Relaxed structures from a DFT study of the reaction C4H10N* + H2O → BuNH2 + OH* at a full inhibitor layer of butylamine (bound by BuNH2 → C4H10N* + ½ H2; 6.1 per nm²) on bare Cu(111)

They can include metastable forms and reference structures, such as a clean host or a free molecule. Learned potentials proposed many of the starting structures, and made any amorphous part.

A slab (C36Cu108H92N9O), relaxed in r2SCAN+rVV10 with the first 54 atoms held:
246
Lattice="13.0813 0 0 -6.5407 11.3288 0 0 0 30" pbc="T T F"
Cu 2.907 0 6
Cu 7.267 0 6
Cu 11.628 0 6
Cu 0.727 1.259 6
Cu 5.087 1.259 6
Cu 9.448 1.259 6
Cu -1.454 2.518 6
Cu 2.907 2.518 6
Cu 7.267 2.518 6
Cu 0.727 3.776 6
Cu 5.087 3.776 6
Cu 9.448 3.776 6
Cu -1.454 5.035 6
Cu 2.907 5.035 6
Cu 7.267 5.035 6
Cu -3.634 6.294 6
Cu 0.727 6.294 6
Cu 5.087 6.294 6
Cu -1.454 7.553 6
Cu 2.907 7.553 6
Cu 7.267 7.553 6
Cu -3.634 8.811 6
Cu 0.727 8.811 6
Cu 5.087 8.811 6
Cu -5.814 10.07 6
Cu -1.453 10.07 6
Cu 2.907 10.07 6
Cu 1.454 0 8.056
Cu 5.814 0 8.056
Cu 10.174 0 8.056
Cu -0.727 1.259 8.056
Cu 3.634 1.259 8.056
Cu 7.994 1.259 8.056
Cu 1.454 2.518 8.056
Cu 5.814 2.518 8.056
Cu 10.174 2.518 8.056
Cu -0.727 3.776 8.056
Cu 3.634 3.776 8.056
Cu 7.994 3.776 8.056
Cu -2.907 5.035 8.056
Cu 1.454 5.035 8.056
Cu 5.814 5.035 8.056
Cu -0.727 6.294 8.056
Cu 3.634 6.294 8.056
Cu 7.994 6.294 8.056
Cu -2.907 7.553 8.056
Cu 1.454 7.553 8.056
Cu 5.814 7.553 8.056
Cu -5.087 8.811 8.056
Cu -0.727 8.811 8.056
Cu 3.634 8.811 8.056
Cu -2.907 10.07 8.056
Cu 1.454 10.07 8.056
Cu 5.814 10.07 8.056
Cu 4.337 0.019 10.112
Cu 8.7 0.019 10.138
Cu 13.056 0.018 10.119
Cu 2.163 1.235 10.075
Cu 6.531 1.236 10.076
Cu 10.892 1.237 10.085
Cu 0.022 2.497 10.133
Cu 4.386 2.501 10.12
Cu 8.757 2.5 10.13
Cu 2.14 3.792 10.127
Cu 6.51 3.788 10.122
Cu 10.871 3.793 10.133
Cu -0.015 5.005 10.076
Cu 4.341 5.007 10.073
Cu 8.708 5.016 10.068
Cu -2.147 6.283 10.112
Cu 2.208 6.276 10.119
Cu 6.558 6.279 10.094
Cu -0.024 7.57 10.119
Cu 4.327 7.576 10.124
Cu 8.698 7.573 10.106
Cu -2.187 8.791 10.075
Cu 2.169 8.788 10.078
Cu 6.524 8.793 10.072
Cu 4.392 10.047 10.113
Cu -4.326 10.055 10.116
Cu 0.039 10.057 10.12
Cu 2.887 2.505 11.998
Cu 7.277 2.503 12.009
Cu 11.611 2.5 12.03
Cu 0.712 6.264 11.995
Cu 5.059 6.279 11.985
Cu 9.448 6.29 11.99
Cu 2.915 10.042 12.004
Cu -1.443 10.067 11.993
Cu 7.27 10.054 11.996
Cu 2.944 0.018 12.215
Cu 5.104 1.289 12.22
Cu 5.096 3.795 12.239
Cu 9.404 3.817 12.233
Cu 2.891 5.038 12.236
Cu -1.462 5.077 12.222
Cu 7.255 5.082 12.177
Cu -1.43 7.575 12.232
Cu 2.913 7.556 12.246
Cu 7.298 7.57 12.172
Cu -3.614 8.837 12.231
Cu 0.737 8.834 12.236
Cu 5.095 11.307 12.206
Cu 7.303 0.017 12.257
Cu 0.73 1.256 12.258
Cu 9.491 1.274 12.27
Cu 0.706 3.763 12.271
Cu 5.105 8.802 12.273
N 1.85 0.575 13.772
N 6.154 0.614 13.773
N -0.456 4.335 13.772
N 3.952 4.358 13.778
N 8.164 4.507 13.835
N 6.205 8.015 13.759
N 1.74 8.071 13.776
N -2.546 8.154 13.773
N 10.583 0.348 13.859
H 5.792 7.169 14.139
H 1.259 7.252 14.133
H 3.417 10.915 14.11
H 3.506 3.539 14.176
H -1.13 3.671 14.156
H 7.528 3.815 14.223
H -3.016 7.355 14.184
H -5.102 11.068 14.175
H -0.886 11.159 14.181
H 10.074 2.101 14.513
H 9.505 3.508 14.477
H 6.725 9.806 14.704
H 3.428 1.543 14.807
H 7.668 1.698 14.781
H 1.136 5.248 14.821
H 3.925 6.208 14.818
H 8.087 6.415 14.786
H -0.971 9.154 14.777
H -2.535 9.984 14.844
C 2.339 1.399 14.891
C 6.596 1.474 14.884
H 1.872 2.396 14.853
H 6.061 2.438 14.857
O 10.178 2.97 14.949
C 0.047 5.122 14.911
C 4.377 5.207 14.904
H 5.469 5.345 14.878
C 8.538 5.425 14.934
H 9.632 5.563 14.924
H -0.394 6.133 14.906
H 7.909 8.535 14.932
C 6.826 8.731 14.879
C 2.186 8.845 14.947
H 3.284 8.933 14.944
C -2.055 8.992 14.881
H 1.783 9.869 14.9
C 11.447 0.551 15.046
H 11.936 1.526 14.971
H 5.717 11.147 15.058
H 5.103 8.499 16.135
C 2.021 0.75 16.229
C 6.344 0.811 16.227
H 9.634 0.753 16.195
H 0.144 3.436 16.232
C -0.289 4.446 16.233
H 2.906 4.402 16.229
C 3.988 4.584 16.236
H 2.105 7.152 16.248
H 0.64 8.114 16.233
C 1.735 8.186 16.241
C -2.344 8.349 16.228
C 6.189 8.359 16.208
H -4.083 11.071 16.242
H 0.327 11.174 16.246
H 0.936 0.613 16.292
H 5.273 0.579 16.303
H 4.46 3.594 16.305
H -1.374 4.302 16.279
H 7.041 4.806 16.342
C 8.136 4.862 16.291
H -1.857 7.365 16.259
H -3.422 8.156 16.293
C 10.668 0.423 16.357
H 8.505 3.835 16.358
H 6.345 7.284 16.366
H 4.073 10.693 16.628
H 11.134 2.283 17.295
H 6.454 10.184 17.311
C 2.501 1.532 17.444
C 6.77 1.646 17.427
H 3.583 1.689 17.373
H 7.845 1.847 17.362
H 2.052 2.531 17.431
H 6.28 2.626 17.382
H 1.264 5.329 17.437
H 9.761 5.718 17.396
H -0.237 6.22 17.447
H 3.875 6.388 17.408
H -5.251 9.11 17.381
C 6.734 9.13 17.403
C -1.911 9.174 17.432
H -0.831 9.352 17.388
H -2.375 10.164 17.379
C 11.26 1.219 17.512
C 0.176 5.205 17.466
C 4.359 5.407 17.463
H 5.435 5.607 17.455
C 8.671 5.643 17.482
H 8.295 6.672 17.46
C 2.197 8.897 17.506
H 3.291 8.937 17.512
H 1.864 9.941 17.482
H 12.341 1.044 17.567
C 6.24 8.582 18.735
H 6.944 0.002 18.836
C 2.17 0.841 18.761
C 6.446 0.973 18.754
H 9.543 1.036 18.827
H 0.188 3.505 18.817
H -1.316 4.423 18.831
C -0.228 4.516 18.762
H 2.916 4.525 18.831
C 3.991 4.716 18.77
C 8.31 4.987 18.809
H -1.823 7.518 18.836
H 0.624 8.192 18.83
C 1.715 8.231 18.788
H -3.357 8.384 18.846
C -2.274 8.511 18.755
H 5.148 8.594 18.787
H -3.918 11.175 18.81
H 1.091 0.714 18.88
H 5.371 0.797 18.854
C 10.624 0.87 18.851
H 4.499 3.751 18.858
H 8.727 3.977 18.865
H 7.226 4.9 18.927
H 2.081 7.203 18.86
H 6.561 7.546 18.878
H 4.246 11.146 19.101
H 2.534 1.416 19.615
H 6.765 1.583 19.602
H 0.118 5.07 19.638
H 4.272 5.322 19.634
H -1.934 9.104 19.606
H 6.62 9.169 19.575
H 11.035 1.474 19.663
H 8.694 5.557 19.658
H 2.064 8.772 19.67

A slab (C36Cu108H92N9O), relaxed in r2SCAN+rVV10 with the first 54 atoms held:
246
Lattice="13.0813 0 0 -6.5407 11.3288 0 0 0 30" pbc="T T F"
Cu 2.907 0 6
Cu 7.267 0 6
Cu 11.628 0 6
Cu 0.727 1.259 6
Cu 5.087 1.259 6
Cu 9.448 1.259 6
Cu -1.454 2.518 6
Cu 2.907 2.518 6
Cu 7.267 2.518 6
Cu 0.727 3.776 6
Cu 5.087 3.776 6
Cu 9.448 3.776 6
Cu -1.454 5.035 6
Cu 2.907 5.035 6
Cu 7.267 5.035 6
Cu -3.634 6.294 6
Cu 0.727 6.294 6
Cu 5.087 6.294 6
Cu -1.454 7.553 6
Cu 2.907 7.553 6
Cu 7.267 7.553 6
Cu -3.634 8.811 6
Cu 0.727 8.811 6
Cu 5.087 8.811 6
Cu -5.814 10.07 6
Cu -1.453 10.07 6
Cu 2.907 10.07 6
Cu 1.454 0 8.056
Cu 5.814 0 8.056
Cu 10.174 0 8.056
Cu -0.727 1.259 8.056
Cu 3.634 1.259 8.056
Cu 7.994 1.259 8.056
Cu 1.454 2.518 8.056
Cu 5.814 2.518 8.056
Cu 10.174 2.518 8.056
Cu -0.727 3.776 8.056
Cu 3.634 3.776 8.056
Cu 7.994 3.776 8.056
Cu -2.907 5.035 8.056
Cu 1.454 5.035 8.056
Cu 5.814 5.035 8.056
Cu -0.727 6.294 8.056
Cu 3.634 6.294 8.056
Cu 7.994 6.294 8.056
Cu -2.907 7.553 8.056
Cu 1.454 7.553 8.056
Cu 5.814 7.553 8.056
Cu -5.087 8.811 8.056
Cu -0.727 8.811 8.056
Cu 3.634 8.811 8.056
Cu -2.907 10.07 8.056
Cu 1.454 10.07 8.056
Cu 5.814 10.07 8.056
Cu 4.339 0.019 10.11
Cu 8.702 0.023 10.14
Cu 13.056 0.017 10.121
Cu 2.163 1.234 10.074
Cu 6.532 1.237 10.076
Cu 10.891 1.237 10.088
Cu 0.023 2.495 10.133
Cu 4.386 2.502 10.121
Cu 8.759 2.503 10.137
Cu 2.138 3.79 10.123
Cu 6.509 3.788 10.121
Cu 10.873 3.794 10.136
Cu -0.015 5.004 10.078
Cu 4.341 5.007 10.073
Cu 8.708 5.016 10.069
Cu -2.148 6.281 10.116
Cu 2.205 6.279 10.117
Cu 6.556 6.281 10.093
Cu -0.026 7.571 10.12
Cu 4.325 7.577 10.124
Cu 8.697 7.57 10.107
Cu -2.187 8.79 10.077
Cu 2.167 8.791 10.078
Cu 6.523 8.793 10.073
Cu 4.391 10.049 10.115
Cu -4.326 10.052 10.115
Cu 0.039 10.06 10.119
Cu 2.89 2.501 11.996
Cu 7.278 2.505 12.009
Cu 11.614 2.498 12.032
Cu 0.709 6.264 11.995
Cu 5.055 6.282 11.984
Cu 9.447 6.287 11.994
Cu 2.914 10.048 12.006
Cu -1.445 10.066 11.993
Cu 7.271 10.053 11.996
Cu 2.948 0.012 12.206
Cu 5.108 1.292 12.219
Cu 5.093 3.798 12.246
Cu 9.413 3.823 12.247
Cu 2.884 5.038 12.22
Cu -1.455 5.074 12.233
Cu 7.25 5.085 12.17
Cu -1.433 7.571 12.239
Cu 2.906 7.559 12.245
Cu 7.293 7.57 12.173
Cu -3.615 8.83 12.233
Cu 0.731 8.837 12.231
Cu 5.096 11.311 12.211
Cu 7.305 0.019 12.258
Cu 0.736 1.251 12.265
Cu 9.495 1.282 12.293
Cu 0.707 3.755 12.268
Cu 5.099 8.807 12.27
N 1.872 0.569 13.771
N 6.153 0.608 13.772
N -0.447 4.314 13.78
N 3.929 4.369 13.771
N 8.171 4.517 13.823
N 6.202 8.033 13.759
N -2.562 8.126 13.781
N 1.726 8.074 13.773
N 10.598 0.37 13.869
H 5.78 7.196 14.146
H 1.233 7.263 14.132
H 3.445 10.926 14.122
H 3.482 3.553 14.175
H -1.133 3.665 14.168
H 7.556 3.79 14.178
H -3.029 7.325 14.192
H -5.069 11.06 14.178
H -0.9 11.159 14.176
H 9.513 3.551 14.541
H 10.052 2.142 14.602
H 6.739 9.83 14.681
H 3.494 1.478 14.799
H 7.66 1.714 14.764
H 1.976 2.397 14.825
H 1.146 5.296 14.753
H 5.386 5.464 14.835
H 3.789 6.22 14.809
H 8.06 6.421 14.775
H -1.01 9.171 14.77
C 2.399 1.382 14.88
C 6.597 1.462 14.888
H 6.037 2.412 14.89
C 0.079 5.084 14.919
C 4.308 5.252 14.887
H 7.906 8.546 14.936
C 6.826 8.756 14.873
C 2.176 8.851 14.94
H 3.275 8.914 14.949
C -2.088 8.977 14.886
H 1.796 9.883 14.876
H -2.595 9.955 14.855
H 11.924 1.575 14.988
C 8.463 5.419 14.963
H -0.432 6.058 14.999
C 11.465 0.585 15.052
O 10.133 2.999 15.061
H 9.554 5.524 15.077
H 5.758 11.208 15.051
H 6.779 4.853 16.137
H 5.095 8.586 16.126
H 9.658 0.741 16.218
C 2.045 0.768 16.226
C 6.392 0.766 16.223
H 0.456 3.38 16.173
C -0.103 4.324 16.227
H 2.92 4.355 16.236
C 3.989 4.607 16.227
C 7.867 4.848 16.245
H 2.035 7.17 16.248
H 0.601 8.177 16.229
C 1.698 8.214 16.237
C -2.337 8.333 16.241
C 6.175 8.411 16.202
H -4.151 11.053 16.233
H 0.421 11.156 16.221
H 5.335 0.48 16.3
H 0.954 0.73 16.308
H 4.525 3.651 16.29
H 8.168 3.799 16.314
H -1.157 4.041 16.306
H -1.794 7.379 16.287
H -3.403 8.08 16.317
C 10.695 0.416 16.364
H 6.297 7.334 16.366
H 4.111 10.679 16.609
H 3.709 1.563 17.338
H 11.179 2.256 17.328
H -2.652 5.41 17.282
H -2.458 10.17 17.344
H 6.523 10.237 17.278
C 2.618 1.502 17.429
C 6.779 1.598 17.439
H 7.846 1.842 17.386
H 2.262 2.537 17.422
H 6.249 2.557 17.405
H 1.368 5.375 17.4
C 4.321 5.455 17.448
H 5.381 5.724 17.429
H 3.775 6.404 17.397
H 8.222 6.634 17.417
H -5.243 9.091 17.387
C -1.943 9.207 17.423
C 6.744 9.172 17.392
H -0.874 9.439 17.368
C 11.285 1.189 17.536
C 0.31 5.103 17.468
C 8.275 5.546 17.539
H -0.236 6.054 17.498
C 2.186 8.915 17.497
H 3.28 8.917 17.5
H 1.887 9.969 17.471
H 12.362 0.998 17.606
C 9.663 5.138 18.011
H 9.714 4.054 18.146
H 7.547 5.294 18.319
C 6.204 8.675 18.727
H 5.404 0.671 18.839
C 2.248 0.847 18.754
C 6.471 0.891 18.753
H 9.546 1.028 18.822
H 0.603 3.383 18.762
H 4.575 3.809 18.838
C 0.062 4.333 18.758
H 2.953 4.497 18.842
C 4.014 4.745 18.76
H 0.593 8.255 18.82
C 1.685 8.268 18.782
C -2.262 8.568 18.767
H 5.112 8.738 18.759
H -3.927 11.146 18.803
H 0.466 11.269 18.826
H 1.164 0.813 18.887
C 10.623 0.84 18.861
H -0.999 4.102 18.876
H 2.027 7.233 18.863
H -1.74 7.616 18.884
H 6.474 7.63 18.896
H -3.333 8.365 18.861
H -3.158 5.613 18.959
H 4.22 11.111 19.104
H 2.67 1.393 19.6
H 6.757 1.501 19.613
H 0.381 4.904 19.634
H 4.279 5.365 19.619
H -1.969 9.215 19.597
H 6.595 9.263 19.56
H 11.033 1.429 19.685
H 2.043 8.808 19.662

A slab (C36Cu108H90N9), relaxed in r2SCAN+rVV10 with the first 54 atoms held:
243
Lattice="13.0813 0 0 -6.5407 11.3288 0 0 0 30" pbc="T T F"
Cu 2.907 0 6
Cu 7.267 0 6
Cu 11.628 0 6
Cu 0.727 1.259 6
Cu 5.087 1.259 6
Cu 9.448 1.259 6
Cu -1.454 2.518 6
Cu 2.907 2.518 6
Cu 7.267 2.518 6
Cu 0.727 3.776 6
Cu 5.087 3.776 6
Cu 9.448 3.776 6
Cu -1.454 5.035 6
Cu 2.907 5.035 6
Cu 7.267 5.035 6
Cu -3.634 6.294 6
Cu 0.727 6.294 6
Cu 5.087 6.294 6
Cu -1.454 7.553 6
Cu 2.907 7.553 6
Cu 7.267 7.553 6
Cu -3.634 8.811 6
Cu 0.727 8.811 6
Cu 5.087 8.811 6
Cu -5.814 10.07 6
Cu -1.453 10.07 6
Cu 2.907 10.07 6
Cu 1.454 0 8.056
Cu 5.814 0 8.056
Cu 10.174 0 8.056
Cu -0.727 1.259 8.056
Cu 3.634 1.259 8.056
Cu 7.994 1.259 8.056
Cu 1.454 2.518 8.056
Cu 5.814 2.518 8.056
Cu 10.174 2.518 8.056
Cu -0.727 3.776 8.056
Cu 3.634 3.776 8.056
Cu 7.994 3.776 8.056
Cu -2.907 5.035 8.056
Cu 1.454 5.035 8.056
Cu 5.814 5.035 8.056
Cu -0.727 6.294 8.056
Cu 3.634 6.294 8.056
Cu 7.994 6.294 8.056
Cu -2.907 7.553 8.056
Cu 1.454 7.553 8.056
Cu 5.814 7.553 8.056
Cu -5.087 8.811 8.056
Cu -0.727 8.811 8.056
Cu 3.634 8.811 8.056
Cu -2.907 10.07 8.056
Cu 1.454 10.07 8.056
Cu 5.814 10.07 8.056
Cu 4.333 0.019 10.12
Cu 8.692 0.02 10.122
Cu 13.054 0.02 10.12
Cu 2.167 1.235 10.075
Cu 6.528 1.235 10.075
Cu 10.887 1.235 10.075
Cu 0.032 2.502 10.121
Cu 4.392 2.503 10.119
Cu 8.753 2.502 10.121
Cu 2.152 3.796 10.12
Cu 6.513 3.796 10.12
Cu 10.873 3.796 10.121
Cu -0.014 5.011 10.075
Cu 4.347 5.012 10.075
Cu 8.708 5.012 10.075
Cu -2.148 6.279 10.121
Cu 2.212 6.279 10.12
Cu 6.572 6.279 10.12
Cu -0.028 7.572 10.121
Cu 4.332 7.572 10.121
Cu 8.693 7.572 10.12
Cu -2.193 8.788 10.075
Cu 2.167 8.787 10.075
Cu 6.527 8.788 10.075
Cu -4.329 10.055 10.12
Cu 0.032 10.055 10.121
Cu 4.392 10.055 10.12
Cu 2.9 2.506 11.995
Cu 7.262 2.504 11.996
Cu 11.62 2.504 11.995
Cu 0.719 6.28 11.995
Cu 5.081 6.282 11.995
Cu 9.441 6.282 11.995
Cu -1.459 10.057 11.995
Cu 2.9 10.056 11.995
Cu 7.261 10.058 11.995
Cu 2.924 0.014 12.237
Cu 7.283 0.014 12.242
Cu 11.644 0.014 12.236
Cu 0.733 1.278 12.241
Cu 5.093 1.28 12.235
Cu 9.452 1.277 12.242
Cu 0.742 3.789 12.238
Cu 5.104 3.792 12.237
Cu 9.463 3.79 12.239
Cu -1.449 5.054 12.239
Cu 2.912 5.054 12.239
Cu 7.273 5.057 12.237
Cu -1.438 7.566 12.24
Cu 2.921 7.565 12.239
Cu 7.284 7.568 12.238
Cu -3.628 8.832 12.237
Cu 0.732 8.832 12.241
Cu 5.092 8.831 12.239
N 1.795 0.58 13.78
N 6.146 0.584 13.779
N 10.508 0.571 13.779
N -0.396 4.349 13.778
N 3.972 4.357 13.779
N 8.33 4.358 13.779
N -2.571 8.134 13.779
N 1.785 8.126 13.78
N 6.15 8.133 13.779
H -0.859 3.538 14.172
H 3.507 3.548 14.177
H 7.854 3.555 14.176
H -3.044 7.329 14.176
H 1.317 7.318 14.176
H 5.689 7.322 14.177
H -5.209 11.1 14.179
H -0.868 11.108 14.176
H 3.511 11.085 14.174
H 3.368 1.527 14.841
H 7.705 1.554 14.835
H 1.834 2.413 14.845
H 10.573 2.406 14.836
H 5.546 5.297 14.844
H 9.893 5.324 14.833
H -0.353 6.18 14.844
H 4.017 6.192 14.839
H -1.006 9.09 14.84
H 3.366 9.054 14.846
H 7.72 9.078 14.845
H -2.547 9.965 14.849
H 1.841 9.956 14.848
H 6.188 9.969 14.84
C 2.274 1.405 14.901
C 6.615 1.413 14.901
C 10.992 1.388 14.904
H 12.089 1.487 14.859
H 6.156 2.414 14.852
C 0.081 5.169 14.904
C 4.451 5.181 14.9
C 8.802 5.184 14.902
H 1.176 5.285 14.851
H 8.345 6.186 14.856
C 2.271 8.943 14.904
C -2.098 8.959 14.902
C 6.626 8.959 14.901
C 1.914 0.774 16.237
C 6.274 0.77 16.237
C 10.598 0.773 16.238
C -0.293 4.542 16.237
C 8.463 4.539 16.236
C 4.082 4.557 16.236
C -2.452 8.322 16.237
C 1.901 8.314 16.238
C 6.259 8.333 16.237
H 0.825 0.642 16.277
H 5.188 0.607 16.276
H 9.504 0.68 16.271
H 0.126 3.527 16.275
H 4.5 3.542 16.273
H 8.92 3.54 16.266
H -1.384 4.42 16.27
H 2.991 4.436 16.274
H 7.377 4.377 16.277
H -2.01 7.317 16.27
H 2.313 7.296 16.27
H 6.69 7.323 16.278
H -3.54 8.177 16.275
H 0.809 8.201 16.278
H 5.169 8.197 16.27
H -4.197 11.092 16.271
H 0.191 11.101 16.27
H 4.45 11.076 16.277
H -0.907 1.638 17.417
H 3.463 1.695 17.413
H 7.792 1.742 17.411
H 1.953 2.574 17.415
H 6.253 2.568 17.417
H 10.698 2.573 17.412
H -3.097 5.503 17.413
H 1.257 5.45 17.418
H 5.639 5.463 17.412
H -0.245 6.342 17.413
H 8.448 6.335 17.419
H 4.138 6.358 17.412
H 3.467 9.2 17.415
H -5.286 9.274 17.41
H -0.918 9.263 17.417
H -2.441 10.12 17.417
H 1.977 10.112 17.418
H 6.274 10.133 17.413
C 11.082 1.547 17.456
C 2.375 1.563 17.455
C 6.71 1.573 17.454
C 0.168 5.328 17.456
C 4.55 5.343 17.453
C 8.902 5.337 17.456
C -2.004 9.116 17.456
C 2.377 9.092 17.457
C 6.71 9.128 17.453
H 0.905 0.779 18.848
H 9.58 0.827 18.849
C 1.99 0.897 18.769
C 6.35 0.892 18.769
C 10.669 0.9 18.771
H 4.583 3.679 18.849
H 9.002 3.669 18.842
H -1.314 4.564 18.846
H 3.07 4.582 18.849
C -0.228 4.667 18.769
C 4.157 4.683 18.768
C 8.537 4.657 18.768
H 2.388 7.423 18.845
H -1.93 7.452 18.849
H 6.783 7.464 18.847
H -3.468 8.312 18.843
C -2.384 8.443 18.769
C 1.977 8.434 18.77
C 6.335 8.459 18.77
H -4.109 11.228 18.85
H 0.278 11.235 18.843
H 5.269 0.746 18.853
H 0.201 3.664 18.851
H 7.455 4.513 18.85
H 0.889 8.349 18.852
H 5.252 8.335 18.854
H 4.529 11.214 18.854
H 2.326 1.482 19.628
H 6.676 1.482 19.628
H 11.027 1.473 19.629
H 0.113 5.248 19.629
H 8.863 5.245 19.629
H 4.503 5.263 19.627
H -2.058 9.031 19.63
H 2.334 9.004 19.63
H 6.673 9.045 19.628

A slab (C32Cu108H81N8O), relaxed in r2SCAN+rVV10 with the first 54 atoms held:
230
Lattice="13.0813 0 0 -6.5407 11.3288 0 0 0 30" pbc="T T F"
Cu 2.907 0 6
Cu 7.267 0 6
Cu 11.628 0 6
Cu 0.727 1.259 6
Cu 5.087 1.259 6
Cu 9.448 1.259 6
Cu -1.454 2.518 6
Cu 2.907 2.518 6
Cu 7.267 2.518 6
Cu 0.727 3.776 6
Cu 5.087 3.776 6
Cu 9.448 3.776 6
Cu -1.454 5.035 6
Cu 2.907 5.035 6
Cu 7.267 5.035 6
Cu -3.634 6.294 6
Cu 0.727 6.294 6
Cu 5.087 6.294 6
Cu -1.454 7.553 6
Cu 2.907 7.553 6
Cu 7.267 7.553 6
Cu -3.634 8.811 6
Cu 0.727 8.811 6
Cu 5.087 8.811 6
Cu -5.814 10.07 6
Cu -1.453 10.07 6
Cu 2.907 10.07 6
Cu 1.454 0 8.056
Cu 5.814 0 8.056
Cu 10.174 0 8.056
Cu -0.727 1.259 8.056
Cu 3.634 1.259 8.056
Cu 7.994 1.259 8.056
Cu 1.454 2.518 8.056
Cu 5.814 2.518 8.056
Cu 10.174 2.518 8.056
Cu -0.727 3.776 8.056
Cu 3.634 3.776 8.056
Cu 7.994 3.776 8.056
Cu -2.907 5.035 8.056
Cu 1.454 5.035 8.056
Cu 5.814 5.035 8.056
Cu -0.727 6.294 8.056
Cu 3.634 6.294 8.056
Cu 7.994 6.294 8.056
Cu -2.907 7.553 8.056
Cu 1.454 7.553 8.056
Cu 5.814 7.553 8.056
Cu -5.087 8.811 8.056
Cu -0.727 8.811 8.056
Cu 3.634 8.811 8.056
Cu -2.907 10.07 8.056
Cu 1.454 10.07 8.056
Cu 5.814 10.07 8.056
Cu 4.334 0.02 10.124
Cu 8.692 0.022 10.115
Cu 13.057 0.014 10.121
Cu 2.167 1.229 10.075
Cu 6.534 1.242 10.093
Cu 10.889 1.234 10.075
Cu 0.035 2.5 10.118
Cu 4.386 2.498 10.117
Cu 8.753 2.511 10.145
Cu 2.151 3.793 10.121
Cu 6.501 3.766 10.095
Cu 10.885 3.793 10.102
Cu -0.015 5.016 10.07
Cu 4.343 5.007 10.075
Cu 8.72 5.025 10.074
Cu -2.18 6.285 10.15
Cu 2.213 6.28 10.113
Cu 6.546 6.306 10.07
Cu -0.032 7.571 10.116
Cu 4.327 7.577 10.119
Cu -2.195 8.792 10.078
Cu 2.164 8.79 10.075
Cu 6.535 8.79 10.077
Cu -4.325 10.043 10.126
Cu 0.031 10.06 10.126
Cu 4.391 10.057 10.119
Cu 8.703 7.542 10.172
Cu 2.907 2.495 11.993
Cu 11.631 2.503 11.991
Cu 7.206 5.039 12.045
Cu 0.733 6.286 11.991
Cu 5.065 6.287 11.992
Cu 7.265 10.043 12
Cu -1.462 10.063 12.007
Cu 2.897 10.071 11.992
Cu 7.277 2.571 12.058
Cu 9.377 6.239 12.132
Cu 7.285 0.036 12.241
Cu 11.648 0.017 12.236
Cu 0.738 1.27 12.23
Cu 5.096 1.283 12.237
Cu 9.452 1.287 12.24
Cu 0.755 3.772 12.244
Cu 9.442 3.769 12.217
Cu -1.398 5.055 12.186
Cu 2.908 5.057 12.231
Cu -1.427 7.577 12.214
Cu 2.917 7.574 12.233
Cu 0.734 8.848 12.238
Cu 5.084 8.841 12.231
Cu -3.615 11.327 12.246
Cu 5.094 3.79 12.256
Cu 7.239 7.543 12.253
Cu -3.633 8.799 12.261
N 1.779 0.569 13.773
N 10.52 0.59 13.771
N 6.185 0.655 13.78
N -0.372 4.365 13.756
N 3.934 4.351 13.78
O 9.442 5.067 13.773
N -2.564 8.052 13.771
N 1.793 8.143 13.773
N 6.113 8.139 13.786
H -0.955 3.635 14.151
H 3.445 3.554 14.171
H 8.589 5.043 14.226
H -2.929 7.184 14.162
H 1.312 7.345 14.173
H 5.609 7.356 14.187
H -5.248 11.101 14.17
H 3.517 11.109 14.169
H -0.81 11.192 14.224
H 7.748 1.735 14.725
H 3.339 1.53 14.838
C 6.669 1.553 14.846
H 12.069 1.56 14.845
H 1.793 2.399 14.846
H 10.525 2.429 14.831
H 6.179 2.536 14.767
H 1.16 5.354 14.823
H -0.392 6.215 14.803
H 3.387 9.067 14.823
H 7.681 9.139 14.791
H -2.493 9.913 14.774
H 1.862 9.97 14.847
C 2.247 1.396 14.898
C 10.977 1.427 14.894
C 0.068 5.216 14.873
C 4.412 5.164 14.91
H 5.508 5.271 14.864
H 3.989 6.18 14.85
C -2.088 8.894 14.881
H -0.989 8.987 14.852
C 2.293 8.957 14.894
C 6.6 8.964 14.903
H 6.108 9.951 14.893
C 1.892 0.755 16.23
C 10.607 0.795 16.226
C 6.397 0.964 16.22
H -1.396 4.487 16.245
C 4.024 4.536 16.238
C -0.304 4.597 16.212
C -2.499 8.331 16.233
C 1.937 8.324 16.23
C 6.336 8.289 16.24
H 0.803 0.612 16.268
H 9.517 0.657 16.254
H 5.318 0.775 16.311
H 4.421 3.513 16.267
H 0.112 3.581 16.253
H 2.93 4.439 16.27
H -2.114 7.305 16.317
H 2.345 7.304 16.252
H 6.868 7.328 16.261
H 5.265 8.048 16.297
H -3.594 8.248 16.265
H 0.845 8.214 16.281
H -4.209 11.078 16.258
H 4.501 11.116 16.266
H 0.343 11.309 16.286
H 7.933 2.018 17.297
H 6.378 2.822 17.303
H -0.917 9.271 17.347
H -2.411 10.177 17.335
C 11.051 1.59 17.445
H -0.945 1.74 17.403
H 3.431 1.679 17.413
C 6.855 1.838 17.379
H 1.917 2.553 17.409
H 10.609 2.591 17.406
C 0.169 5.388 17.423
H 5.596 5.396 17.426
H 1.258 5.502 17.382
H 4.116 6.327 17.425
H -0.237 6.405 17.378
C 2.428 9.094 17.446
C -2.007 9.161 17.411
H 3.52 9.19 17.401
H -5.285 9.354 17.408
H 2.039 10.118 17.41
H 6.211 10.087 17.41
C 2.344 1.544 17.45
C 4.505 5.303 17.462
C 6.727 9.121 17.452
C 6.533 1.211 18.73
C -0.228 4.738 18.742
H 7.015 0.235 18.833
H 0.872 0.751 18.835
H 9.594 0.789 18.84
C 1.956 0.876 18.763
C 10.678 0.912 18.757
H 5.456 1.053 18.839
H 4.492 3.632 18.846
H 0.192 3.731 18.826
H -1.314 4.645 18.822
H 2.998 4.566 18.84
C 4.086 4.644 18.77
H 2.42 7.424 18.835
H 6.931 7.47 18.845
H 0.934 8.371 18.844
C 2.022 8.44 18.761
C 6.408 8.427 18.77
C -2.384 8.557 18.757
H -4.135 11.211 18.847
H 4.584 11.245 18.826
H -1.956 7.557 18.87
H 5.337 8.222 18.856
H -3.469 8.462 18.855
H 2.283 1.464 19.623
H 11.016 1.491 19.618
H 6.865 1.838 19.56
H 4.437 5.211 19.634
H 0.123 5.318 19.598
H 2.389 9.007 19.62
H 6.702 9.038 19.626
H -2.026 9.169 19.588
